Relaxed structures from a DFT study of a recoiling Si atom in Si (Fd-3m); bonded to 4 Si, 144-atom cell at 0 K, 52° from pointing at a bonded neighbour, on a line that passes 1.9 Å from the Si atom 1.4 Å ahead

They can include metastable forms, forms that only their symmetry keeps from distorting, and reference structures, such as a clean host or a free molecule. Many lattices were held, and may come from another functional. Learned potentials proposed many of the starting structures, and made any amorphous part.

A supercell (144 Si atoms), relaxed in r2SCAN:
144
Lattice="10.8802 -8.1601 -8.1601 10.8802 -8.1601 8.1601 -10.8802 -8.1601 -8.1601" pbc="T T T"
Si -1.36 -14.96 -14.96
Si 2.72 -16.32 -13.6
Si 0 -13.6 -13.6
Si 4.08 -17.68 -12.24
Si 1.36 -14.96 -12.24
Si -1.36 -12.24 -12.24
Si 4.08 -12.24 -12.24
Si 5.44 -16.32 -10.88
Si -2.72 -13.6 -10.88
Si 2.72 -13.6 -10.88
Si -5.44 -10.88 -10.88
Si 0 -10.88 -10.88
Si 5.44 -10.88 -10.88
Si 6.8 -17.68 -9.52
Si -1.36 -14.96 -9.52
Si 4.08 -14.96 -9.52
Si -4.08 -12.24 -9.52
Si 1.36 -12.24 -9.52
Si 6.8 -12.24 -9.52
Si -6.8 -9.52 -9.52
Si -1.36 -9.52 -9.52
Si 4.08 -9.52 -9.52
Si 8.16 -21.76 -8.16
Si 5.44 -19.04 -8.16
Si 2.72 -16.32 -8.16
Si 8.16 -16.32 -8.16
Si 0 -13.6 -8.16
Si 5.44 -13.6 -8.16
Si -2.72 -10.88 -8.16
Si 2.72 -10.88 -8.16
Si 8.16 -10.88 -8.16
Si -5.44 -8.16 -8.16
Si 0 -8.16 -8.16
Si 5.44 -8.16 -8.16
Si 6.8 -20.4 -6.8
Si 12.24 -20.4 -6.8
Si 4.08 -17.68 -6.8
Si 9.52 -17.68 -6.8
Si 1.36 -14.96 -6.8
Si 6.8 -14.96 -6.8
Si 12.24 -14.96 -6.8
Si -1.36 -12.24 -6.8
Si 4.08 -12.24 -6.8
Si 9.52 -12.24 -6.8
Si -4.08 -9.52 -6.8
Si 1.36 -9.52 -6.8
Si 6.8 -9.52 -6.8
Si 12.24 -9.52 -6.8
Si -6.8 -6.8 -6.8
Si -1.36 -6.8 -6.8
Si 4.08 -6.8 -6.8
Si 8.16 -19.04 -5.44
Si 13.6 -19.04 -5.44
Si 5.44 -16.32 -5.44
Si 10.88 -16.32 -5.44
Si -2.72 -13.6 -5.44
Si 2.72 -13.6 -5.44
Si 8.16 -13.6 -5.44
Si 13.6 -13.6 -5.44
Si -5.44 -10.88 -5.44
Si 0 -10.88 -5.44
Si 5.44 -10.88 -5.44
Si 10.88 -10.88 -5.44
Si -2.72 -8.16 -5.44
Si 2.72 -8.16 -5.44
Si 8.16 -8.16 -5.44
Si -5.44 -5.44 -5.44
Si 0 -5.44 -5.44
Si 5.44 -5.44 -5.44
Si 6.8 -17.68 -4.08
Si 12.24 -17.68 -4.08
Si -1.36 -14.96 -4.08
Si 4.08 -14.96 -4.08
Si 9.52 -14.96 -4.08
Si 14.96 -14.96 -4.08
Si -4.08 -12.24 -4.08
Si 1.36 -12.24 -4.08
Si 6.8 -12.24 -4.08
Si 12.24 -12.24 -4.08
Si -1.36 -9.52 -4.08
Si 4.08 -9.52 -4.08
Si 9.52 -9.52 -4.08
Si -4.08 -6.8 -4.08
Si 1.36 -6.8 -4.08
Si 6.8 -6.8 -4.08
Si -1.36 -4.08 -4.08
Si 4.08 -4.08 -4.08
Si 2.72 -16.32 -2.72
Si 8.16 -16.32 -2.72
Si 13.6 -16.32 -2.72
Si 0 -13.6 -2.72
Si 5.44 -13.6 -2.72
Si 10.88 -13.6 -2.72
Si 16.32 -13.6 -2.72
Si -2.72 -10.88 -2.72
Si 2.72 -10.88 -2.72
Si 8.16 -10.88 -2.72
Si 13.6 -10.88 -2.72
Si 0 -8.16 -2.72
Si 5.44 -8.16 -2.72
Si 10.88 -8.16 -2.72
Si -2.72 -5.44 -2.72
Si 2.72 -5.44 -2.72
Si 0 -2.72 -2.72
Si 1.36 -14.96 -1.36
Si 6.8 -14.96 -1.36
Si 12.24 -14.96 -1.36
Si 17.68 -14.96 -1.36
Si -1.36 -12.24 -1.36
Si 4.08 -12.24 -1.36
Si 9.52 -12.24 -1.36
Si 14.96 -12.24 -1.36
Si 1.36 -9.52 -1.36
Si 6.8 -9.52 -1.36
Si 12.24 -9.52 -1.36
Si -1.36 -6.8 -1.36
Si 4.08 -6.8 -1.36
Si 1.36 -4.08 -1.36
Si -1.36 -1.36 -1.36
Si 2.72 -13.6 0
Si 8.16 -13.6 0
Si 13.6 -13.6 0
Si 0 -10.88 0
Si 5.44 -10.88 0
Si 10.88 -10.88 0
Si 2.72 -8.16 0
Si 8.16 -8.16 0
Si 0 -5.44 0
Si 5.44 -5.44 0
Si 2.72 -2.72 0
Si 0 0 0
Si 6.8 -12.24 1.36
Si 12.24 -12.24 1.36
Si 4.08 -9.52 1.36
Si 9.52 -9.52 1.36
Si 6.8 -6.8 1.36
Si 4.08 -4.08 1.36
Si 8.16 -10.88 2.72
Si 13.6 -10.88 2.72
Si 5.44 -8.16 2.72
Si 10.88 -8.16 2.72
Si 6.8 -9.52 4.08
Si 12.24 -9.52 4.08
Si 8.16 -8.16 5.44
